Relaxed crystal structures

GdBi3Fe4O12 (Pm), relaxed in r2SCAN+U:
{"group": "Pm", "cell": {"a": 5.415, "b": 7.778, "c": 5.655, "beta": 90.06}, "sites": [["Gd", "1a", 0.0044, 0, 0.0034], ["Bi", "1a", 0.4805, 0, 0.4938], ["Bi", "1b", 0.5002, 0.5, 0.3933], ["Bi", "1b", 0.9819, 0.5, 0.8985], ["Fe", "2c", 0.4884, 0.2471, 0.9408], ["Fe", "2c", 0.9899, 0.2489, 0.4455], ["O", "1a", 0.5902, 0, 0.9138], ["O", "1a", 0.8911, 0, 0.4061], ["O", "1b", 0.0859, 0.5, 0.4677], ["O", "1b", 0.3922, 0.5, 0.969], ["O", "2c", 0.1803, 0.1993, 0.7444], ["O", "2c", 0.2842, 0.1959, 0.2343], ["O", "2c", 0.6782, 0.2943, 0.6353], ["O", "2c", 0.7953, 0.2939, 0.1378]]}

Ba4FeNbO8 (Cmmm), relaxed in r2SCAN+U:
{"group": "Cmmm", "cell": {"a": 13.353, "b": 5.76, "c": 5.757}, "sites": [["Fe", "2a", 0, 0, 0], ["Nb", "2c", 0.5, 0, 0.5], ["Ba", "4g", 0.3532, 0, 0], ["Ba", "4h", 0.1442, 0, 0.5], ["O", "8n", 0, 0.2553, 0.2563], ["O", "4g", 0.1522, 0, 0], ["O", "4h", 0.3486, 0, 0.5]]}

Ba4FeTaO8 (Cmmm), relaxed in r2SCAN+U:
{"group": "Cmmm", "cell": {"a": 13.35, "b": 5.762, "c": 5.759}, "sites": [["Fe", "2a", 0, 0, 0], ["Ta", "2c", 0.5, 0, 0.5], ["Ba", "4g", 0.3531, 0, 0], ["Ba", "4h", 0.1445, 0, 0.5], ["O", "8n", 0, 0.2556, 0.2566], ["O", "4g", 0.1522, 0, 0], ["O", "4h", 0.3489, 0, 0.5]]}

Ba4FeNbO8 (Cmmm), relaxed in HSE06:
{"group": "Cmmm", "cell": {"a": 13.287, "b": 5.75, "c": 5.747}, "sites": [["Fe", "2a", 0, 0, 0], ["Nb", "2c", 0.5, 0, 0.5], ["Ba", "4g", 0.3535, 0, 0], ["Ba", "4h", 0.1438, 0, 0.5], ["O", "8n", 0, 0.2561, 0.257], ["O", "4g", 0.1515, 0, 0], ["O", "4h", 0.349, 0, 0.5]]}

Ba4FeNbO8 (P21/c), relaxed in HSE06:
{"group": "P2_1/c", "cell": {"a": 7.542, "b": 6.004, "c": 21.035, "beta": 98.16}, "sites": [["Ba", "4e", 0.0146, 0.2448, 0.3609], ["Ba", "4e", 0.2008, 0.2276, 0.0474], ["Ba", "4e", 0.3469, 0.7255, 0.2876], ["Ba", "4e", 0.467, 0.7421, 0.0992], ["Fe", "4e", 0.2377, 0.717, 0.9398], ["Nb", "4e", 0.1562, 0.2398, 0.2116], ["O", "4e", -0.0006, 0.4934, 0.7511], ["O", "4e", 0.0498, 0.7356, 0.3677], ["O", "4e", 0.1612, 0.6965, 0.5174], ["O", "4e", 0.263, 0.0915, 0.4447], ["O", "4e", 0.2735, 0.0282, 0.6703], ["O", "4e", 0.2811, 0.0089, 0.1772], ["O", "4e", 0.3095, 0.2386, 0.7913], ["O", "4e", 0.4432, 0.6616, 0.4156]]}
